Relaxed structures from a DFT study of Rh on Cu's site at the 1/2⟨110⟩ edge dislocation in Cu (Fm-3m)

They can include metastable forms and reference structures, such as a clean host or a free molecule. Learned potentials proposed many of the starting structures, and made any amorphous part.

The defect in the dipole's cell (Cu743Rh), relaxed in PBEsol with the first 506 atoms held:
744
Lattice="39.2928 0 0 0.0652 24.6673 2.1821 0 0 8.7284" pbc="T T T"
Cu 5.089 1.185 0.643
Cu 7.713 1.241 0.63
Cu 12.999 1.242 0.629
Cu 15.63 1.194 0.639
Cu 10.354 1.254 0.627
Cu 18.799 7.198 0.646
Cu 23.487 0.863 0.704
Cu 20.872 0.974 0.684
Cu 2.47 1.083 0.664
Cu 18.251 1.096 0.66
Cu 4.413 7.314 0.707
Cu 16.393 7.328 0.745
Cu 6.801 7.376 0.841
Cu 14.007 7.36 0.882
Cu 9.194 7.347 0.952
Cu 11.606 7.337 0.968
Cu 11.69 3.262 1.247
Cu 1.09 3.043 1.344
Cu 19.637 3.057 1.338
Cu 3.714 3.163 1.313
Cu 6.355 3.248 1.277
Cu 14.358 3.248 1.267
Cu 17.007 3.177 1.303
Cu 9.016 3.266 1.251
Cu 25.071 9.005 1.345
Cu 27.552 8.967 1.328
Cu 30.038 8.955 1.322
Cu 32.524 8.962 1.328
Cu 35.009 8.998 1.342
Cu 22.25 2.94 1.364
Cu 24.846 2.852 1.379
Cu 22.6 9.085 1.366
Cu 37.483 9.075 1.36
Cu 0.648 9.191 1.385
Cu 20.147 9.207 1.397
Cu 3.089 9.328 1.43
Cu 17.708 9.346 1.448
Cu 22.742 15.31 1.433
Cu 5.526 9.432 1.498
Cu 15.269 9.433 1.52
Cu 20.303 15.45 1.482
Cu 2.964 15.559 1.514
Cu 5.437 15.64 1.531
Cu 15.375 15.643 1.532
Cu 17.848 15.568 1.511
Cu 7.921 15.679 1.546
Cu 12.893 15.679 1.548
Cu 10.399 9.442 1.607
Cu 12.832 9.444 1.587
Cu 7.966 9.455 1.571
Cu 10.407 15.689 1.554
Cu 10.356 5.27 1.825
Cu 13.034 5.269 1.841
Cu 4.961 5.233 1.935
Cu 15.742 5.24 1.909
Cu 7.671 5.276 1.856
Cu 21.044 5.02 2.031
Cu 38.989 5.01 2.039
Cu 2.3 5.124 2.001
Cu 18.425 5.138 1.986
Cu 28.745 4.833 2.072
Cu 31.298 4.831 2.073
Cu 23.625 4.925 2.056
Cu 26.189 4.862 2.068
Cu 33.853 4.858 2.071
Cu 36.414 4.918 2.061
Cu 23.883 11.112 2.106
Cu 26.346 11.054 2.075
Cu 21.429 11.22 2.137
Cu 1.818 11.341 2.164
Cu 18.982 11.357 2.171
Cu 4.266 11.46 2.203
Cu 6.72 11.522 2.248
Cu 16.533 11.468 2.212
Cu 21.652 17.459 2.234
Cu 22.181 23.559 2.213
Cu 19.561 23.681 2.189
Cu 3.9 23.779 2.171
Cu 16.947 23.789 2.17
Cu 6.506 23.856 2.16
Cu 9.114 23.892 2.158
Cu 11.727 23.894 2.159
Cu 14.338 23.862 2.16
Cu 9.175 11.532 2.286
Cu 11.625 11.528 2.291
Cu 14.078 11.518 2.26
Cu 19.193 17.585 2.266
Cu 4.123 17.67 2.273
Cu 6.636 17.729 2.274
Cu 14.188 17.732 2.275
Cu 16.699 17.677 2.273
Cu 9.154 17.755 2.276
Cu 11.671 17.755 2.277
Cu 3.779 1.138 2.835
Cu 6.399 1.22 2.817
Cu 14.316 1.224 2.814
Cu 16.941 1.15 2.831
Cu 9.031 1.251 2.81
Cu 11.678 1.251 2.809
Cu 24.998 6.94 2.784
Cu 27.512 6.899 2.781
Cu 30.03 6.886 2.78
Cu 32.547 6.896 2.782
Cu 35.064 6.934 2.784
Cu 22.495 7.017 2.787
Cu 37.572 7.008 2.784
Cu 0.765 7.115 2.794
Cu 20.02 7.13 2.805
Cu 3.209 7.248 2.841
Cu 22.18 0.915 2.877
Cu 19.562 1.036 2.854
Cu 17.591 7.269 2.869
Cu 22.69 13.235 2.871
Cu 20.244 13.369 2.907
Cu 3.01 13.484 2.937
Cu 17.794 13.494 2.938
Cu 5.608 7.36 2.953
Cu 15.2 7.36 2.996
Cu 5.47 13.57 2.965
Cu 7.936 13.607 2.993
Cu 10.403 13.612 3.007
Cu 12.869 13.604 2.997
Cu 15.334 13.572 2.97
Cu 20.692 19.578 3.042
Cu 18.099 19.684 3.009
Cu 5.306 19.753 2.991
Cu 7.864 19.8 2.985
Cu 10.417 19.815 2.985
Cu 12.971 19.803 2.987
Cu 15.529 19.76 2.993
Cu 12.81 7.347 3.118
Cu 7.995 7.365 3.088
Cu 10.399 7.336 3.155
Cu 7.683 3.263 3.444
Cu 10.353 3.264 3.428
Cu 13.026 3.259 3.437
Cu 20.946 2.996 3.534
Cu 39.077 2.984 3.539
Cu 2.4 3.104 3.512
Cu 18.324 3.12 3.504
Cu 5.032 3.214 3.477
Cu 15.685 3.222 3.467
Cu 23.833 9.04 3.537
Cu 26.311 8.982 3.518
Cu 28.795 8.958 3.506
Cu 31.281 8.956 3.506
Cu 33.767 8.975 3.517
Cu 36.248 9.031 3.533
Cu 26.14 2.821 3.565
Cu 23.549 2.892 3.555
Cu 21.371 9.142 3.562
Cu 38.715 9.129 3.553
Cu 1.87 9.259 3.587
Cu 18.926 9.278 3.602
Cu 4.307 9.389 3.643
Cu 21.523 15.38 3.643
Cu 14.05 9.445 3.74
Cu 16.489 9.4 3.664
Cu 6.747 9.452 3.719
Cu 19.077 15.513 3.68
Cu 4.199 15.605 3.705
Cu 16.613 15.611 3.704
Cu 6.678 15.664 3.721
Cu 9.164 15.687 3.733
Cu 11.65 15.686 3.735
Cu 14.135 15.665 3.723
Cu 22.108 21.536 3.732
Cu 19.487 21.659 3.703
Cu 3.956 21.751 3.683
Cu 6.545 21.821 3.673
Cu 14.296 21.827 3.674
Cu 16.885 21.76 3.683
Cu 9.128 21.856 3.671
Cu 11.711 21.858 3.672
Cu 9.183 9.448 3.778
Cu 11.615 9.441 3.786
Cu 9.018 5.274 4.016
Cu 11.693 5.269 4.009
Cu 17.093 5.196 4.133
Cu 6.315 5.265 4.074
Cu 14.385 5.262 4.051
Cu 24.909 4.889 4.246
Cu 35.132 4.884 4.25
Cu 22.338 4.968 4.228
Cu 37.699 4.961 4.234
Cu 0.993 5.065 4.204
Cu 19.741 5.077 4.194
Cu 3.622 5.183 4.154
Cu 27.468 4.844 4.253
Cu 30.021 4.828 4.255
Cu 32.575 4.841 4.255
Cu 25.114 11.077 4.273
Cu 22.654 11.16 4.304
Cu 0.595 11.273 4.329
Cu 20.205 11.288 4.336
Cu 5.203 23.822 4.347
Cu 15.642 23.831 4.346
Cu 7.809 23.879 4.34
Cu 10.42 23.897 4.341
Cu 13.033 23.882 4.341
Cu 3.041 11.406 4.365
Cu 17.758 11.419 4.373
Cu 5.492 11.499 4.407
Cu 15.305 11.501 4.418
Cu 22.862 17.388 4.38
Cu 20.428 17.526 4.438
Cu 23.492 23.503 4.407
Cu 20.87 23.62 4.383
Cu 2.595 23.727 4.363
Cu 18.253 23.739 4.361
Cu 7.948 11.531 4.452
Cu 10.4 11.53 4.475
Cu 12.851 11.526 4.461
Cu 17.949 17.636 4.453
Cu 5.379 17.704 4.455
Cu 7.895 17.745 4.457
Cu 12.93 17.747 4.459
Cu 15.445 17.709 4.456
Cu 10.413 17.758 4.459
Cu 20.872 0.974 5.048
Cu 2.47 1.083 5.029
Cu 18.251 1.096 5.024
Cu 5.089 1.185 5.007
Cu 7.713 1.241 4.994
Cu 12.999 1.242 4.993
Cu 15.63 1.194 5.003
Cu 10.354 1.254 4.991
Cu 26.254 6.915 4.964
Cu 28.771 6.889 4.962
Cu 31.288 6.888 4.963
Cu 33.806 6.911 4.966
Cu 23.744 6.974 4.967
Cu 36.32 6.966 4.966
Cu 21.253 7.069 4.975
Cu 38.819 7.058 4.969
Cu 1.993 7.179 4.992
Cu 18.799 7.198 5.011
Cu 23.916 13.183 5.031
Cu 23.487 0.863 5.068
Cu 4.413 7.314 5.071
Cu 16.393 7.328 5.109
Cu 21.467 13.3 5.072
Cu 1.784 13.423 5.105
Cu 19.02 13.436 5.105
Cu 4.239 13.533 5.133
Cu 16.565 13.54 5.136
Cu 6.801 7.376 5.206
Cu 14.007 7.36 5.246
Cu 6.703 13.594 5.162
Cu 9.17 13.612 5.185
Cu 11.636 13.61 5.187
Cu 14.101 13.593 5.167
Cu 22.005 19.517 5.248
Cu 19.391 19.634 5.205
Cu 4.023 19.717 5.18
Cu 16.812 19.727 5.182
Cu 6.586 19.781 5.169
Cu 9.141 19.811 5.166
Cu 11.694 19.812 5.167
Cu 14.249 19.785 5.171
Cu 9.194 7.347 5.316
Cu 11.606 7.337 5.332
Cu 6.355 3.248 5.641
Cu 14.358 3.248 5.632
Cu 9.016 3.266 5.615
Cu 11.69 3.262 5.612
Cu 22.25 2.94 5.728
Cu 24.846 2.852 5.743
Cu 1.09 3.043 5.708
Cu 19.637 3.057 5.702
Cu 3.714 3.163 5.677
Cu 17.007 3.177 5.668
Cu 25.071 9.005 5.709
Cu 27.552 8.967 5.693
Cu 30.038 8.955 5.686
Cu 32.524 8.962 5.692
Cu 35.009 8.998 5.707
Cu 22.6 9.085 5.73
Cu 37.483 9.075 5.724
Cu 0.648 9.191 5.75
Cu 20.147 9.207 5.761
Cu 3.089 9.328 5.794
Cu 17.708 9.346 5.812
Cu 22.742 15.31 5.798
Cu 20.303 15.45 5.846
Cu 5.526 9.432 5.862
Cu 15.269 9.433 5.884
Cu 7.966 9.455 5.936
Cu 2.964 15.559 5.878
Cu 5.437 15.64 5.896
Cu 15.375 15.643 5.896
Cu 17.848 15.568 5.875
Cu 7.921 15.679 5.91
Cu 10.407 15.689 5.918
Cu 12.893 15.679 5.912
Cu 20.795 21.598 5.898
Cu 18.184 21.713 5.874
Cu 5.251 21.791 5.859
Cu 7.837 21.843 5.854
Cu 13.003 21.847 5.855
Cu 15.589 21.798 5.86
Cu 10.42 21.861 5.854
Cu 10.399 9.442 5.971
Cu 12.832 9.444 5.951
Cu 7.671 5.276 6.22
Cu 10.356 5.27 6.189
Cu 13.034 5.268 6.205
Cu 18.425 5.138 6.35
Cu 4.961 5.233 6.299
Cu 15.742 5.24 6.273
Cu 28.745 4.833 6.436
Cu 31.298 4.831 6.437
Cu 23.625 4.925 6.421
Cu 26.189 4.862 6.432
Cu 33.853 4.858 6.435
Cu 36.414 4.918 6.425
Cu 21.044 5.02 6.395
Cu 38.989 5.01 6.403
Cu 2.3 5.124 6.365
Cu 26.346 11.054 6.439
Cu 23.883 11.112 6.471
Cu 21.429 11.22 6.501
Cu 1.818 11.341 6.528
Cu 18.982 11.357 6.535
Cu 3.9 23.779 6.536
Cu 16.947 23.789 6.534
Cu 6.506 23.856 6.524
Cu 9.114 23.892 6.523
Cu 11.727 23.894 6.523
Cu 14.338 23.862 6.525
Cu 4.266 11.46 6.567
Cu 6.72 11.522 6.612
Cu 9.175 11.532 6.65
Cu 14.078 11.518 6.624
Cu 16.533 11.468 6.577
Cu 21.652 17.459 6.599
Cu 19.193 17.585 6.631
Cu 4.123 17.67 6.637
Cu 6.636 17.729 6.638
Cu 14.188 17.732 6.639
Cu 16.699 17.677 6.637
Cu 9.154 17.755 6.641
Cu 11.671 17.755 6.642
Cu 22.181 23.559 6.577
Cu 19.561 23.681 6.553
Cu 11.625 11.528 6.655
Cu 24.998 6.94 7.148
Cu 27.512 6.899 7.145
Cu 30.03 6.886 7.144
Cu 32.547 6.896 7.146
Cu 35.064 6.934 7.148
Cu 37.572 7.008 7.148
Cu 22.18 0.915 7.241
Cu 19.562 1.036 7.218
Cu 3.779 1.138 7.199
Cu 6.399 1.22 7.181
Cu 14.316 1.224 7.178
Cu 16.941 1.15 7.195
Cu 9.031 1.251 7.173
Cu 11.678 1.251 7.173
Cu 22.495 7.017 7.151
Cu 0.765 7.115 7.157
Cu 20.02 7.13 7.168
Cu 3.209 7.248 7.204
Cu 17.591 7.269 7.233
Cu 22.69 13.235 7.235
Cu 5.608 7.36 7.316
Cu 20.244 13.369 7.271
Cu 3.01 13.484 7.302
Cu 17.794 13.494 7.303
Cu 5.47 13.57 7.33
Cu 15.334 13.572 7.334
Cu 7.864 19.8 7.349
Cu 10.417 19.815 7.349
Cu 15.2 7.36 7.36
Cu 7.936 13.607 7.357
Cu 10.403 13.612 7.371
Cu 12.869 13.604 7.362
Cu 20.692 19.578 7.406
Cu 18.099 19.684 7.374
Cu 5.306 19.753 7.355
Cu 12.971 19.803 7.351
Cu 15.529 19.76 7.357
Cu 10.399 7.336 7.519
Cu 12.809 7.347 7.482
Cu 7.995 7.365 7.452
Cu 5.032 3.214 7.841
Cu 15.685 3.222 7.83
Cu 7.683 3.263 7.808
Cu 10.353 3.264 7.792
Cu 13.026 3.259 7.801
Cu 26.14 2.821 7.929
Cu 23.549 2.892 7.919
Cu 20.946 2.996 7.898
Cu 39.077 2.984 7.902
Cu 2.4 3.104 7.875
Cu 18.324 3.12 7.868
Cu 23.833 9.04 7.901
Cu 26.311 8.982 7.882
Cu 28.795 8.958 7.869
Cu 31.281 8.956 7.869
Cu 33.767 8.975 7.881
Cu 36.248 9.031 7.896
Cu 21.371 9.142 7.926
Cu 38.715 9.129 7.917
Cu 1.87 9.259 7.951
Cu 18.926 9.278 7.965
Cu 4.307 9.389 8.007
Cu 16.489 9.4 8.028
Cu 21.523 15.379 8.007
Cu 19.077 15.513 8.045
Cu 3.956 21.751 8.048
Cu 6.545 21.821 8.037
Cu 14.296 21.827 8.038
Cu 16.885 21.76 8.048
Cu 9.128 21.856 8.036
Cu 11.711 21.858 8.036
Cu 9.183 9.448 8.142
Cu 14.05 9.445 8.104
Cu 6.747 9.452 8.083
Cu 4.199 15.605 8.07
Cu 16.613 15.611 8.069
Cu 6.678 15.664 8.086
Cu 9.164 15.687 8.098
Cu 11.65 15.686 8.099
Cu 14.135 15.665 8.088
Cu 22.108 21.536 8.097
Cu 19.487 21.659 8.067
Cu 11.615 9.441 8.15
Cu 6.315 5.265 8.438
Cu 9.018 5.274 8.38
Cu 11.693 5.269 8.373
Cu 14.385 5.262 8.414
Cu 3.622 5.183 8.518
Cu 17.093 5.196 8.497
Cu 27.468 4.844 8.616
Cu 30.021 4.828 8.618
Cu 32.575 4.841 8.619
Cu 24.909 4.889 8.609
Cu 35.132 4.884 8.613
Cu 22.338 4.968 8.592
Cu 37.699 4.961 8.597
Cu 0.993 5.065 8.568
Cu 19.741 5.077 8.558
Cu 25.114 11.077 8.637
Cu 22.654 11.16 8.668
Cu 0.595 11.273 8.693
Cu 20.205 11.288 8.699
Cu 3.041 11.406 8.729
Cu 17.758 11.419 8.737
Cu 22.862 17.388 8.744
Cu 20.87 23.62 8.748
Cu 2.595 23.727 8.727
Cu 18.253 23.739 8.725
Cu 5.203 23.822 8.711
Cu 15.642 23.831 8.711
Cu 7.809 23.879 8.705
Cu 10.42 23.897 8.706
Cu 13.033 23.882 8.706
Cu 5.492 11.499 8.771
Cu 7.948 11.531 8.816
Cu 10.4 11.53 8.839
Cu 12.851 11.526 8.825
Cu 15.305 11.501 8.782
Cu 20.428 17.526 8.803
Cu 17.949 17.636 8.818
Cu 5.379 17.704 8.82
Cu 7.895 17.745 8.822
Cu 12.93 17.747 8.823
Cu 15.445 17.709 8.821
Cu 10.413 17.758 8.824
Cu 23.492 23.503 8.771
Cu 26.254 6.915 9.328
Cu 28.771 6.889 9.326
Cu 31.288 6.888 9.327
Cu 33.806 6.911 9.329
Cu 23.744 6.974 9.331
Cu 36.32 6.966 9.33
Cu 21.253 7.069 9.338
Cu 38.819 7.058 9.332
Cu 1.993 7.179 9.356
Cu 23.916 13.183 9.396
Cu 21.467 13.3 9.436
Cu 1.784 13.423 9.47
Cu 19.02 13.436 9.47
Cu 4.239 13.533 9.498
Cu 16.565 13.54 9.501
Cu 6.703 13.594 9.527
Cu 9.17 13.612 9.549
Cu 14.101 13.593 9.532
Cu 4.023 19.717 9.545
Cu 16.812 19.727 9.546
Cu 6.586 19.781 9.534
Cu 9.141 19.811 9.531
Cu 11.694 19.812 9.532
Cu 14.249 19.785 9.536
Cu 11.636 13.61 9.552
Cu 22.005 19.517 9.613
Cu 19.391 19.634 9.57
Cu 18.184 21.713 10.239
Cu 5.251 21.791 10.224
Cu 7.837 21.843 10.218
Cu 13.003 21.847 10.22
Cu 15.589 21.798 10.224
Cu 10.42 21.861 10.219
Cu 20.795 21.598 10.263
Cu 26.095 0.788 0.713
Cu 28.704 0.755 0.715
Cu 31.321 0.751 0.713
Cu 33.93 0.786 0.712
Cu 36.54 0.863 0.705
Cu 39.148 0.966 0.687
Cu 27.432 2.801 1.384
Cu 30.017 2.782 1.385
Cu 32.599 2.798 1.384
Cu 35.184 2.847 1.38
Cu 37.778 2.934 1.367
Cu 25.179 15.216 1.362
Cu 34.924 15.197 1.376
Cu 37.358 15.31 1.444
Cu 0.507 15.441 1.489
Cu 28.843 17.306 1.91
Cu 31.255 17.29 1.924
Cu 26.445 17.283 2.004
Cu 28.81 11.033 2.053
Cu 31.277 11.028 2.055
Cu 33.745 11.042 2.077
Cu 36.211 11.101 2.104
Cu 38.665 11.21 2.132
Cu 33.648 17.218 2.06
Cu 24.06 17.326 2.142
Cu 36.029 17.329 2.171
Cu 38.45 17.455 2.246
Cu 27.431 23.406 2.244
Cu 30.072 23.398 2.247
Cu 32.723 23.406 2.24
Cu 24.803 23.458 2.233
Cu 35.358 23.467 2.233
Cu 37.972 23.557 2.213
Cu 1.292 23.671 2.19
Cu 1.623 17.575 2.27
Cu 25.142 13.148 2.825
Cu 27.596 13.12 2.781
Cu 30.047 13.11 2.766
Cu 32.499 13.103 2.789
Cu 34.957 13.132 2.832
Cu 30.017 0.743 2.895
Cu 24.791 0.821 2.892
Cu 27.4 0.765 2.896
Cu 32.626 0.761 2.894
Cu 35.231 0.814 2.89
Cu 37.841 0.908 2.877
Cu 1.163 1.025 2.858
Cu 37.408 13.23 2.872
Cu 0.561 13.358 2.908
Cu 0.161 19.569 3.036
Cu 2.742 19.673 3.007
Cu 23.332 19.458 3.099
Cu 36.836 19.457 3.083
Cu 26.035 19.385 3.18
Cu 28.727 19.375 3.227
Cu 31.396 19.368 3.234
Cu 34.163 19.364 3.173
Cu 26.397 15.2 3.505
Cu 28.832 15.202 3.454
Cu 31.263 15.19 3.461
Cu 33.702 15.172 3.527
Cu 28.725 2.786 3.566
Cu 31.308 2.786 3.566
Cu 33.891 2.818 3.565
Cu 36.478 2.885 3.556
Cu 36.14 15.248 3.594
Cu 23.959 15.253 3.582
Cu 38.578 15.375 3.651
Cu 1.733 15.504 3.686
Cu 38.045 21.534 3.731
Cu 1.362 21.65 3.703
Cu 24.744 21.43 3.769
Cu 27.401 21.387 3.799
Cu 30.07 21.383 3.808
Cu 32.76 21.366 3.775
Cu 35.419 21.428 3.76
Cu 27.639 17.294 4.128
Cu 30.044 17.303 4.084
Cu 27.578 11.041 4.244
Cu 30.044 11.03 4.234
Cu 32.511 11.033 4.247
Cu 32.447 17.272 4.156
Cu 34.978 11.066 4.274
Cu 37.438 11.151 4.3
Cu 25.253 17.288 4.256
Cu 34.838 17.268 4.297
Cu 37.236 17.388 4.399
Cu 0.386 17.518 4.446
Cu 26.115 23.426 4.423
Cu 28.752 23.395 4.428
Cu 31.406 23.385 4.42
Cu 34.036 23.417 4.413
Cu 36.661 23.501 4.404
Cu 39.278 23.613 4.385
Cu 2.871 17.626 4.454
Cu 28.821 13.115 4.949
Cu 26.369 13.127 4.983
Cu 31.273 13.108 4.955
Cu 33.728 13.112 4.994
Cu 36.183 13.177 5.035
Cu 28.708 0.749 5.077
Cu 31.321 0.75 5.076
Cu 26.096 0.787 5.077
Cu 33.929 0.785 5.075
Cu 36.535 0.858 5.066
Cu 39.147 0.964 5.05
Cu 38.631 13.292 5.073
Cu 38.148 19.512 5.24
Cu 1.452 19.624 5.203
Cu 24.681 19.412 5.323
Cu 35.495 19.404 5.3
Cu 27.388 19.376 5.395
Cu 30.07 19.371 5.408
Cu 32.776 19.364 5.366
Cu 30.044 15.196 5.631
Cu 27.433 2.799 5.748
Cu 30.016 2.782 5.748
Cu 32.599 2.798 5.748
Cu 35.184 2.847 5.743
Cu 37.777 2.932 5.73
Cu 25.178 15.216 5.726
Cu 27.614 15.198 5.656
Cu 32.481 15.182 5.669
Cu 34.922 15.203 5.745
Cu 37.358 15.308 5.808
Cu 0.506 15.442 5.854
Cu 34.087 21.394 5.946
Cu 23.424 21.477 5.933
Cu 36.728 21.475 5.927
Cu 0.058 21.593 5.898
Cu 2.661 21.704 5.875
Cu 26.07 21.4 5.968
Cu 28.74 21.381 5.989
Cu 31.422 21.372 5.971
Cu 28.838 17.304 6.276
Cu 31.245 17.285 6.28
Cu 28.809 11.033 6.417
Cu 31.277 11.027 6.419
Cu 33.746 11.042 6.442
Cu 26.443 17.282 6.368
Cu 33.639 17.26 6.4
Cu 36.211 11.103 6.468
Cu 38.664 11.211 6.496
Cu 24.059 17.325 6.507
Cu 36.028 17.323 6.538
Cu 38.448 17.456 6.612
Cu 1.624 17.575 6.635
Cu 27.433 23.404 6.608
Cu 30.083 23.385 6.606
Cu 32.723 23.401 6.601
Cu 24.803 23.458 6.598
Cu 35.347 23.454 6.592
Cu 37.968 23.554 6.576
Cu 1.291 23.672 6.556
Cu 27.596 13.12 7.146
Cu 30.044 13.105 7.128
Cu 37.84 0.908 7.241
Cu 1.162 1.024 7.222
Cu 25.142 13.148 7.19
Cu 32.5 13.101 7.151
Cu 34.958 13.134 7.196
Cu 37.407 13.232 7.238
Cu 30.013 0.748 7.259
Cu 24.792 0.82 7.256
Cu 27.403 0.763 7.26
Cu 32.625 0.765 7.259
Cu 35.233 0.82 7.255
Cu 0.561 13.358 7.273
Cu 36.825 19.455 7.448
Cu 0.157 19.569 7.401
Cu 2.741 19.674 7.372
Cu 26.039 19.385 7.547
Cu 34.148 19.383 7.495
Cu 23.334 19.459 7.464
Cu 28.738 19.375 7.59
Cu 31.418 19.359 7.555
Cu 28.831 15.202 7.82
Cu 31.258 15.174 7.82
Cu 28.724 2.788 7.93
Cu 31.307 2.787 7.931
Cu 33.891 2.819 7.929
Cu 36.48 2.887 7.92
Cu 26.397 15.2 7.87
Cu 33.702 15.175 7.883
Cu 23.959 15.253 7.946
Cu 36.136 15.256 7.963
Cu 38.577 15.375 8.016
Cu 1.732 15.504 8.05
Cu 24.747 21.429 8.134
Cu 32.757 21.392 8.142
Cu 35.411 21.432 8.12
Cu 38.04 21.532 8.093
Cu 1.359 21.649 8.068
Cu 27.405 21.385 8.162
Cu 30.085 21.375 8.165
Cu 30.043 17.308 8.447
Cu 32.433 17.222 8.503
Cu 27.639 17.295 8.494
Cu 27.578 11.04 8.608
Cu 30.043 11.028 8.598
Cu 32.511 11.031 8.611
Cu 34.979 11.066 8.637
Cu 25.253 17.288 8.62
Cu 37.439 11.15 8.664
Cu 34.818 17.296 8.66
Cu 39.276 23.612 8.747
Cu 37.229 17.389 8.765
Cu 0.385 17.517 8.808
Cu 2.871 17.626 8.819
Cu 26.117 23.424 8.786
Cu 28.758 23.391 8.789
Cu 31.401 23.396 8.787
Cu 34.04 23.429 8.781
Cu 36.658 23.501 8.767
Cu 26.369 13.128 9.348
Cu 28.821 13.114 9.315
Cu 31.271 13.103 9.319
Cu 33.728 13.11 9.355
Cu 36.184 13.174 9.399
Cu 38.63 13.293 9.438
Cu 38.141 19.512 9.603
Cu 1.451 19.623 9.566
Cu 24.683 19.411 9.687
Rh 32.783 19.355 9.742
Cu 35.495 19.419 9.665
Cu 27.4 19.377 9.758
Cu 30.08 19.377 9.775
Cu 27.616 15.199 10.021
Cu 30.047 15.199 9.997
Cu 32.48 15.169 10.033
Cu 2.662 21.703 10.238
Cu 26.07 21.399 10.332
Cu 34.111 21.427 10.33
Cu 23.423 21.477 10.296
Cu 36.737 21.483 10.29
Cu 0.059 21.592 10.262
Cu 28.736 21.385 10.35
Cu 31.399 21.402 10.354
